Relaxed structures from a DFT study of these cases:
- interstitial F in Ru2Al3 (I4/mmm)
- a neutral Al vacancy in Ru2Al3 (I4/mmm); the lowest of the inequivalent Al sites
- F trapped at a vacancy of Al in Ru2Al3 (I4/mmm); the lowest of the inequivalent Al sites
- a neutral Ru vacancy in Ru2Al3 (I4/mmm)
- F trapped at a vacancy of Ru in Ru2Al3 (I4/mmm)
- F migration by the interstitial mechanism in Ru2Al3 (I4/mmm)

They can include metastable forms, forms that only their symmetry keeps from distorting, and reference structures, such as a clean host or a free molecule. Many lattices were held, and may come from another functional. Learned potentials proposed many of the starting structures, and made any amorphous part.

A supercell (75 Al, 1 F and 50 Ru atoms), relaxed in r2SCAN:
126
Lattice="7.6993 -7.6993 -7.1388 7.6993 7.6993 7.1388 -7.6993 -7.6993 7.1388" pbc="T T T"
Ru 6.16 -6.148 -5.62
Al 3.065 -9.239 -2.783
Al 3.078 -6.157 -2.792
Al 6.16 -6.144 -2.783
Al 3.068 -3.07 -2.775
Al 6.162 -3.074 -2.767
Al 9.253 -3.073 -2.777
Ru 4.61 -7.69 -1.543
Ru 4.614 -4.612 -1.522
Ru 7.707 -4.613 -1.522
Ru 13.83 -1.513 -0.908
Al 0.008 -12.322 0.005
Al 0.006 -9.241 -0.001
Al 3.061 -9.24 -0.026
Al 0.009 -6.161 0.007
Al 3.067 -6.147 -0.017
Al 6.16 -6.14 -0.026
Al 0.118 -3.198 0.04
Al 3.081 -3.088 0.007
Al 6.161 -3.086 -0.001
Al 9.242 -3.087 0.005
Al 3.082 0.005 0.007
Al 9.241 0.004 0.005
Ru -1.537 -10.778 1.51
Ru 1.55 -10.778 1.52
Ru -1.537 -7.704 1.51
Ru 1.55 -7.704 1.52
Ru 4.592 -7.672 1.451
Ru -1.539 -4.633 1.521
Ru 1.552 -4.632 1.536
Ru 4.625 -4.63 1.52
Ru 7.698 -4.629 1.52
Ru -1.538 -1.541 1.52
Ru 1.553 -1.541 1.522
Ru 4.625 -1.543 1.51
Ru 7.698 -1.543 1.51
Ru 10.768 -1.54 1.519
Ru 4.623 1.542 1.518
Ru 7.699 1.542 1.517
Ru 1.554 1.552 1.539
Ru 10.764 1.555 1.542
Al 6.153 -9.233 2.326
Al 0.002 -12.308 2.777
Al 0.005 -9.241 2.767
Al 3.121 -9.244 2.76
Al 0.002 -6.173 2.777
Al 3.076 -6.156 2.768
Al 6.164 -6.201 2.76
Al 0.001 -3.08 2.798
Al 3.094 -3.082 2.777
Al 6.161 -3.085 2.767
Al 9.228 -3.081 2.777
Al -0.001 -0.001 2.797
Al 3.094 -0.002 2.778
Al 6.162 0 2.767
Al 9.227 -0.001 2.779
Al 12.32 -0.001 2.798
Al -4.618 -4.621 4.346
Al 1.54 -4.62 4.346
Al -1.54 -1.54 4.325
Al 1.541 1.538 4.346
Al -4.629 -7.711 4.363
Al -1.538 -7.708 4.371
Al 1.553 -7.711 4.361
Al 4.571 -7.651 4.397
Al -1.539 -4.638 4.353
Al 4.632 -4.633 4.361
Al 7.692 -4.633 4.362
Al 1.558 -1.54 4.353
Al 4.629 -1.542 4.371
Al 7.694 -1.542 4.372
Al 4.632 1.55 4.363
Al 7.69 1.551 4.364
Al 4.577 4.567 4.393
Al 7.736 4.583 4.391
Ru -3.089 -9.241 5.624
Ru 0.015 -9.241 5.624
Ru 3.131 -9.24 5.622
Ru -3.084 -6.169 5.616
Ru 0.008 -6.169 5.616
Ru 6.161 -6.211 5.622
Ru 3.059 -6.139 5.624
Ru -3.088 -3.09 5.593
Ru 0.01 -3.09 5.586
Ru 3.089 -3.088 5.616
Ru 6.162 -3.095 5.624
Ru 9.233 -3.087 5.617
Ru 0.01 0.008 5.592
Ru 3.09 0.005 5.616
Ru 6.162 0.01 5.624
Ru 9.231 0.006 5.617
Ru 3.062 3.058 5.625
Ru 6.158 3.122 5.637
Ru 9.255 3.064 5.624
Al -1.538 -1.541 6.975
Al -1.538 -7.698 7.137
Al -4.63 -4.634 7.122
Al -1.539 -4.646 7.107
Al 1.554 -4.634 7.121
Al 4.616 -4.622 7.144
Al 1.567 -1.54 7.107
Al 4.618 -1.542 7.137
Al 4.614 1.538 7.146
Al 1.554 1.551 7.122
Al -7.573 -7.575 7.183
Al 4.486 -7.566 7.187
Al 4.494 4.493 7.183
Ru -3.106 -3.114 8.58
Ru 0.033 -3.113 8.564
Ru 0.034 0.026 8.579
Ru 3.078 -3.08 8.656
Ru 3.077 -0.003 8.656
Ru 3.068 3.066 8.678
Al -4.619 -4.624 9.906
Al -1.536 -4.594 9.886
Al 1.535 -4.614 9.907
Al 4.621 -4.607 9.917
Al 1.515 -1.544 9.885
Al 4.619 -1.542 9.906
Al 1.544 1.539 9.906
Al 4.621 1.526 9.917
Al 4.621 4.62 9.936
F -1.389 -1.685 11.165
Al 0.052 0.042 11.532
Ru 1.498 -1.539 12.776
Ru 1.562 1.558 12.764

A supercell (75 Al, 1 F and 50 Ru atoms), relaxed in r2SCAN:
126
Lattice="7.6993 -7.6993 -7.1388 7.6993 7.6993 7.1388 -7.6993 -7.6993 7.1388" pbc="T T T"
Ru 6.16 -6.145 -5.619
Al 3.064 -9.237 -2.784
Al 6.16 -9.236 -2.814
Al 3.078 -6.156 -2.793
Al 6.16 -6.142 -2.783
Al 3.067 -3.07 -2.776
Al 6.16 -3.072 -2.766
Al 9.254 -3.07 -2.776
Ru 4.61 -7.688 -1.543
Ru 4.613 -4.61 -1.522
Ru 7.707 -4.61 -1.522
Ru 13.857 -1.491 -0.908
Al 0.133 -15.263 0.047
Al 0.007 -12.319 0.005
Al 0.005 -9.239 -0.001
Al 3.058 -9.237 -0.028
Al 0.009 -6.161 0.009
Al 3.067 -6.145 -0.017
Al 6.16 -6.139 -0.025
Al 0.119 -3.198 0.041
Al 3.078 -3.086 0.005
Al 6.16 -3.084 -0.001
Al 9.242 -3.086 0.005
Al 3.079 0.006 0.005
Al 9.241 0.006 0.005
Ru -1.539 -10.775 1.511
Ru 1.548 -10.776 1.52
Ru -1.539 -7.703 1.512
Ru 1.548 -7.702 1.52
Ru 4.59 -7.671 1.45
Ru -1.539 -4.631 1.524
Ru 1.552 -4.629 1.537
Ru 4.624 -4.628 1.52
Ru 7.696 -4.628 1.52
Ru -1.538 -1.539 1.519
Ru 1.553 -1.538 1.519
Ru 4.624 -1.541 1.51
Ru 7.697 -1.541 1.51
Ru 10.768 -1.538 1.519
Ru 4.621 1.541 1.515
Ru 7.699 1.541 1.515
Ru 1.556 1.557 1.541
Ru 10.764 1.557 1.542
Al 6.161 -9.226 2.328
Al 0.001 -12.305 2.779
Al 0.004 -9.239 2.768
Al 3.118 -9.244 2.756
Al 0.002 -6.172 2.778
Al 3.075 -6.154 2.768
Al 6.16 -6.199 2.763
Al 0.001 -3.077 2.797
Al 3.093 -3.079 2.776
Al 6.16 -3.083 2.766
Al 9.227 -3.079 2.776
Al 12.32 -3.076 2.797
Al 0 0.001 2.798
Al 3.093 0 2.778
Al 6.16 0.001 2.766
Al 9.227 0 2.778
Al 12.321 0.001 2.798
Al -4.617 -4.617 4.345
Al 1.54 -4.617 4.346
Al 1.543 1.543 4.346
Al -4.631 -7.71 4.361
Al -1.539 -7.706 4.371
Al 1.553 -7.71 4.361
Al 4.568 -7.647 4.397
Al -1.539 -4.636 4.351
Al 4.629 -4.63 4.361
Al 7.691 -4.63 4.361
Al 1.557 -1.538 4.354
Al 4.628 -1.54 4.372
Al 7.693 -1.54 4.372
Al 4.631 1.551 4.364
Al 7.689 1.551 4.364
Al 4.588 4.576 4.392
Al 7.731 4.577 4.391
Ru -3.092 -9.239 5.624
Ru 0.014 -9.24 5.624
Ru 3.131 -9.237 5.627
Ru -3.086 -6.167 5.615
Ru 0.008 -6.167 5.615
Ru 6.16 -6.207 5.62
Ru 3.058 -6.136 5.625
Ru -3.088 -3.087 5.588
Ru 0.009 -3.087 5.587
Ru 3.088 -3.085 5.617
Ru 6.16 -3.093 5.624
Ru 9.232 -3.085 5.617
Ru 0.011 0.011 5.596
Ru 3.089 0.007 5.617
Ru 6.16 0.01 5.625
Ru 9.231 0.007 5.616
Ru 3.066 3.063 5.625
Ru 6.159 3.116 5.645
Ru 9.254 3.064 5.624
Al -1.539 -1.539 6.976
Al -1.539 -7.697 7.135
Al -4.631 -4.631 7.121
Al -1.539 -4.646 7.104
Al 1.553 -4.631 7.122
Al 4.614 -4.619 7.144
Al 1.563 -1.538 7.111
Al 4.616 -1.54 7.138
Al 4.612 1.538 7.148
Al 1.554 1.554 7.122
Al 4.487 -7.563 7.187
Al 4.502 4.5 7.18
Ru -3.107 -3.113 8.567
Ru 0.029 -3.113 8.568
Ru 0.03 0.028 8.589
Ru 3.073 -3.076 8.658
Ru 3.073 -0.003 8.659
Ru 3.069 3.07 8.676
Al -4.613 -4.616 9.907
Al -1.539 -4.602 9.879
Al 1.534 -4.616 9.907
Al 4.62 -4.605 9.917
Al 1.503 -1.544 9.896
Al 4.617 -1.54 9.906
Al 1.546 1.545 9.907
Al 4.62 1.527 9.917
F -1.548 -1.788 11.166
Al 0.053 0.052 11.534
Ru 1.489 -1.537 12.765
Ru 1.563 1.563 12.764

A supercell (74 Al, 1 F and 50 Ru atoms), relaxed in r2SCAN:
125
Lattice="7.6993 -7.6993 -7.1388 7.6993 7.6993 7.1388 -7.6993 -7.6993 7.1388" pbc="T T T"
Ru 6.156 -9.234 -5.628
Ru 6.16 -6.162 -5.624
Ru 9.232 -6.156 -5.624
Al 7.692 -7.695 -4.363
Al 3.079 -12.317 -2.772
Al 3.079 -9.239 -2.775
Al 6.151 -6.151 -2.761
Al 3.078 -6.149 -2.757
Al 6.16 -3.081 -2.756
Al 9.238 -3.08 -2.777
Ru 4.616 -10.777 -1.51
Ru 4.618 -7.704 -1.518
Ru 7.695 -7.697 -1.519
Ru 4.605 -4.6 -1.51
Ru 7.707 -4.621 -1.516
Ru 10.778 -4.615 -1.511
Al 3.079 -12.315 0.006
Al 3.079 -9.238 0.001
Al 3.079 -6.169 0.004
Al 0.017 -6.141 -0.013
Al 6.141 -6.141 -0.013
Al 3.08 -3.099 -0.017
Al 6.175 -3.08 0.007
Al 9.238 -3.079 0
Al 12.318 -3.079 0.001
Al 0.021 -0.023 -0.013
Al 6.137 -0.023 -0.013
Ru -1.578 -10.777 1.54
Ru 1.531 -10.778 1.521
Ru -1.547 -7.703 1.522
Ru 1.533 -7.702 1.51
Ru 4.626 -7.702 1.51
Ru -1.543 -4.624 1.511
Ru 1.532 -4.627 1.523
Ru 4.626 -4.627 1.523
Ru 7.701 -4.624 1.511
Ru 1.533 -1.534 1.522
Ru 4.625 -1.534 1.523
Ru 7.701 -1.535 1.51
Ru 10.778 -1.535 1.519
Ru 4.625 1.544 1.515
Ru 7.697 1.537 1.514
Ru 10.778 1.56 1.531
Al -0.006 -12.322 2.777
Al -0.007 -9.236 2.779
Al 3.079 -9.236 2.769
Al -0.011 -6.168 2.777
Al 3.079 -6.166 2.771
Al 6.169 -6.169 2.777
Al 9.233 -6.16 2.773
Al -0.005 -3.079 2.772
Al 3.079 -3.08 2.773
Al 6.163 -3.079 2.772
Al 9.236 -3.079 2.77
Al 3.079 0.004 2.775
Al 6.164 0.005 2.776
Al 9.236 0.004 2.778
Al 12.32 0.004 2.778
Al -1.561 -7.713 4.376
Al 1.54 -7.701 4.363
Al 4.618 -7.702 4.363
Al -4.619 -7.645 4.402
Al -1.54 -4.614 4.366
Al 1.542 -4.617 4.352
Al 4.616 -4.617 4.352
Al 7.698 -4.614 4.366
Al -1.543 -1.542 4.366
Al 1.544 -1.546 4.353
Al 4.614 -1.546 4.353
Al 7.7 -1.542 4.366
Al 1.542 1.54 4.364
Al 4.615 1.54 4.364
Al 7.705 1.548 4.378
Al 4.619 4.619 4.362
Al 7.692 4.616 4.383
Ru -3.11 -9.254 5.644
Ru 0.005 -9.239 5.62
Ru 3.079 -9.242 5.625
Ru 6.153 -9.239 5.621
Ru -0.006 -6.166 5.618
Ru 3.079 -6.171 5.62
Ru 6.165 -6.166 5.618
Ru -3.073 -6.141 5.635
Ru 9.232 -6.142 5.635
Ru -0.008 -3.08 5.627
Ru 3.079 -3.085 5.607
Ru 6.166 -3.08 5.627
Ru 9.241 -3.077 5.629
Ru 3.079 0.006 5.624
Ru 6.162 0.002 5.62
Ru 9.239 -0.005 5.621
Ru 6.148 3.077 5.624
Ru 9.25 3.1 5.629
Al 1.54 -7.693 7.14
Al 4.617 -7.693 7.141
Al -1.527 -4.613 7.145
Al 1.521 -4.645 7.117
Al 4.637 -4.644 7.118
Al 7.685 -4.614 7.146
Al -1.531 -1.541 7.143
Al 1.518 -1.519 7.122
Al 4.639 -1.52 7.122
Al 7.688 -1.541 7.143
Al 1.538 1.533 7.139
Al 4.619 1.532 7.139
Al 7.681 4.619 7.147
Al -4.62 -7.671 7.156
Ru 3.079 -3.095 8.443
Ru -3.073 -3.079 8.659
Ru 0.036 -3.079 8.677
Ru 0.005 -0.004 8.66
Ru 3.079 -0.021 8.66
Ru 3.079 3.075 8.658
Al -4.62 -4.621 9.91
Al -1.536 -4.624 9.915
Al 1.546 -4.622 9.935
Al 4.611 -4.622 9.935
Al 1.577 -1.562 9.945
Al 4.577 -1.563 9.948
Al -1.534 -1.537 9.917
Al 4.625 1.54 9.911
Al 4.621 4.62 9.909
F 3.05 -2.712 10.652
Al 0.02 -0.015 11.517
Ru 1.571 -1.56 12.782

A supercell (74 Al, 1 F and 50 Ru atoms), relaxed in r2SCAN:
125
Lattice="7.6993 -7.6993 -7.1388 7.6993 7.6993 7.1388 -7.6993 -7.6993 7.1388" pbc="T T T"
Ru 6.145 -9.23 -5.605
Ru 6.161 -6.16 -5.633
Ru 9.231 -6.145 -5.605
Al 3.075 -9.239 -2.77
Al 6.154 -9.24 -2.776
Al 9.24 -6.154 -2.776
F 4.645 -4.639 -2.795
Al 9.24 -3.075 -2.77
Al 3.052 -6.183 -2.749
Al 6.182 -6.181 -2.743
Al 6.182 -3.054 -2.748
Ru 4.609 -7.696 -1.496
Ru 7.697 -4.609 -1.496
Al 3.071 -12.321 0.006
Al 3.058 -9.247 0.01
Al 3.035 -6.2 0.023
Al 6.214 -6.213 0.022
Al 3.074 -3.074 0.039
Al 9.247 -3.058 0.01
Al 12.321 -3.071 0.006
Al 6.2 -3.035 0.023
Ru -1.53 -10.768 1.492
Ru 1.531 -10.78 1.526
Ru -1.552 -7.713 1.531
Ru 1.533 -7.708 1.523
Ru 4.625 -7.697 1.499
Ru -1.546 -4.62 1.519
Ru 1.542 -4.623 1.491
Ru 4.631 -4.631 1.473
Ru 7.697 -4.625 1.499
Ru 1.528 -1.528 1.501
Ru 4.623 -1.542 1.491
Ru 7.708 -1.533 1.523
Ru 10.781 -1.531 1.526
Ru 4.621 1.546 1.519
Ru 10.768 1.53 1.492
Ru 7.713 1.552 1.531
Al -0.025 -12.315 2.791
Al 3.083 -12.309 2.777
Al 0.001 -9.234 2.774
Al 3.084 -9.241 2.772
Al -0.002 -6.159 2.773
Al 3.073 -6.169 2.767
Al 6.175 -6.175 2.769
Al 0.002 -3.076 2.776
Al 3.073 -3.072 2.771
Al 6.168 -3.073 2.767
Al 9.241 -3.084 2.772
Al 12.31 -3.082 2.777
Al 0.001 -0.001 2.78
Al 3.077 -0.002 2.776
Al 6.159 0.002 2.773
Al 9.234 -0.002 2.773
Al 12.316 0.026 2.791
Al 1.537 -4.623 4.343
Al 4.625 -4.626 4.337
Al 1.538 -1.537 4.347
Al 4.623 -1.537 4.343
Al -4.619 -7.701 4.357
Al -1.542 -7.698 4.357
Al 1.539 -7.703 4.359
Al 4.623 -7.705 4.357
Al -4.62 -4.626 4.372
Al -1.542 -4.619 4.361
Al 7.705 -4.623 4.356
Al 7.702 -1.539 4.359
Al 4.62 1.542 4.361
Al 7.699 1.542 4.357
Al 4.627 4.62 4.372
Al 7.702 4.619 4.358
Ru -0.006 -9.227 5.636
Ru 3.084 -9.24 5.621
Ru -3.074 -6.167 5.629
Ru -0.001 -6.159 5.614
Ru 3.082 -6.164 5.6
Ru 6.162 -6.162 5.6
Ru -3.083 -3.089 5.628
Ru -0.004 -3.081 5.61
Ru 3.083 -3.083 5.568
Ru 6.164 -3.082 5.6
Ru 9.24 -3.084 5.621
Ru 0.004 -0.004 5.631
Ru 3.081 0.004 5.61
Ru 6.159 0.001 5.614
Ru 9.227 0.005 5.636
Ru 3.089 3.083 5.628
Ru 6.168 3.074 5.629
Ru -3.105 -9.226 5.652
Ru 9.226 3.104 5.652
Al 4.63 -4.63 7.05
Al 1.534 -7.698 7.131
Al 4.622 -7.701 7.134
Al -1.53 -4.625 7.138
Al 1.529 -4.633 7.104
Al 7.701 -4.622 7.134
Al -1.521 -1.544 7.143
Al 1.533 -1.532 7.1
Al 4.633 -1.529 7.104
Al 7.698 -1.534 7.131
Al 1.544 1.521 7.144
Al 4.625 1.53 7.138
Al -4.628 -7.657 7.174
Al -1.518 -7.676 7.156
Al 7.666 -7.666 7.165
Al 7.676 1.517 7.156
Al 7.658 4.629 7.174
Ru 3.078 -3.077 8.498
Ru 0.009 -3.084 8.643
Ru 3.085 -0.009 8.644
Ru -3.075 -3.079 8.651
Ru 0.025 -0.025 8.675
Ru 3.079 3.075 8.651
Al 4.586 -4.587 9.662
Al -1.538 -4.618 9.909
Al 1.595 -4.585 9.889
Al 1.591 -1.591 9.863
Al 4.586 -1.595 9.89
Al -1.539 -1.543 9.909
Al 1.543 1.539 9.909
Al 4.618 1.539 9.909
Ru 2.983 -2.983 11.46
Al 0.009 -0.01 11.5
Ru -1.524 -1.538 12.765
Ru 1.528 -1.527 12.847
Ru 1.538 1.524 12.764

A supercell (75 Al, 1 F and 49 Ru atoms), relaxed in r2SCAN:
125
Lattice="7.6993 -7.6993 -7.1388 7.6993 7.6993 7.1388 -7.6993 -7.6993 7.1388" pbc="T T T"
F 6.154 -6.159 -4.334
Al 3.074 -9.244 -2.774
Al 6.159 -9.211 -2.792
Al 3.107 -6.159 -2.792
Al 9.211 -6.159 -2.792
Al 3.074 -3.073 -2.775
Al 6.159 -3.106 -2.792
Al 9.245 -3.073 -2.774
Al 6.159 -6.159 -2.519
Ru 4.624 -10.771 -1.529
Ru 4.606 -7.712 -1.495
Ru 4.606 -4.606 -1.495
Ru 7.712 -4.606 -1.495
Ru 10.772 -4.624 -1.529
Al 0.041 -12.277 -0.018
Al 3.091 -12.295 -0.01
Al 0.023 -9.227 -0.01
Al 3.078 -9.24 0.003
Al 0.011 -6.159 -0.006
Al 3.075 -6.159 0.003
Al 0.023 -3.09 -0.01
Al 3.078 -3.077 0.003
Al 6.159 -3.074 0.003
Al 9.241 -3.077 0.003
Al 12.296 -3.09 -0.01
Al 0.041 -0.041 -0.018
Al 3.091 -0.022 -0.01
Al 6.159 -0.01 -0.006
Al 9.228 -0.022 -0.01
Al 12.277 -0.041 -0.018
Al 6.159 -6.158 0.073
Ru -1.54 -10.772 1.495
Ru 1.55 -10.767 1.499
Ru -1.54 -7.692 1.511
Ru 1.541 -7.696 1.516
Ru 4.62 -7.698 1.532
Ru 7.699 -7.698 1.532
Ru -1.54 -4.625 1.511
Ru 1.541 -4.621 1.516
Ru 4.62 -4.619 1.532
Ru 7.699 -4.619 1.532
Ru -1.54 -1.545 1.495
Ru 1.55 -1.55 1.499
Ru 4.622 -1.54 1.516
Ru 7.696 -1.54 1.516
Ru 10.768 -1.549 1.499
Ru 1.546 1.541 1.495
Ru 4.625 1.541 1.511
Ru 7.693 1.541 1.511
Ru 10.772 1.541 1.495
Al 0.036 -12.282 2.737
Al 0.036 -0.035 2.736
Al 12.283 -0.034 2.736
Al 0.002 -9.235 2.772
Al 3.079 -9.239 2.775
Al 0.001 -6.159 2.77
Al 3.079 -6.159 2.777
Al 6.159 -6.158 2.789
Al 0.002 -3.082 2.772
Al 3.079 -3.078 2.775
Al 6.159 -3.078 2.777
Al 9.239 -3.078 2.775
Al 3.082 -0.001 2.772
Al 6.159 0 2.77
Al 9.236 -0.002 2.772
Al -4.622 -7.695 4.367
Al -1.54 -7.696 4.365
Al 1.542 -7.696 4.367
Al 4.611 -7.706 4.369
Al -4.622 -4.621 4.367
Al -1.54 -4.622 4.364
Al 1.542 -4.622 4.367
Al 4.611 -4.611 4.369
Al 7.707 -4.611 4.369
Al 1.546 -1.545 4.365
Al 4.622 -1.541 4.367
Al 7.696 -1.541 4.367
Al 4.622 1.541 4.364
Al 7.697 1.541 4.364
Al 4.622 4.623 4.367
Al 7.696 4.623 4.367
Ru -3.075 -9.245 5.61
Ru -0.005 -9.245 5.61
Ru 3.073 -9.245 5.616
Ru 6.159 -9.23 5.647
Ru -3.081 -6.158 5.627
Ru 0.001 -6.158 5.627
Ru 3.088 -6.159 5.647
Ru 9.231 -6.158 5.647
Ru -0.005 -3.072 5.61
Ru 3.073 -3.072 5.616
Ru 6.159 -3.087 5.647
Ru 9.245 -3.072 5.616
Ru 0.013 -0.012 5.644
Ru 3.072 0.006 5.61
Ru 6.159 0 5.627
Ru 9.246 0.005 5.61
Ru 6.159 3.082 5.627
Ru 9.246 3.076 5.61
Ru 6.159 -6.159 5.655
Al -1.54 -4.608 7.133
Al 1.529 -4.595 7.129
Al 4.578 -4.578 7.121
Al -1.54 -1.544 7.142
Al 1.541 -1.541 7.142
Al 4.596 -1.528 7.129
Al 1.544 1.541 7.142
Al 4.609 1.541 7.133
Ru 3.069 -3.068 8.638
Ru -3.077 -3.078 8.655
Ru -0.003 -3.078 8.655
Ru 3.079 0.003 8.655
Ru 3.079 3.078 8.655
Al -4.617 -4.616 9.911
Al -1.54 -4.617 9.909
Al 1.537 -4.616 9.911
Al 4.584 -4.584 9.875
Al -1.54 -1.54 9.916
Al 1.54 -1.539 9.914
Al 4.617 -1.536 9.911
Al 1.541 1.541 9.916
Al 4.618 1.541 9.909
Al 4.617 4.617 9.911
Al 0.008 -0.007 11.508
Ru 1.546 -1.545 12.755
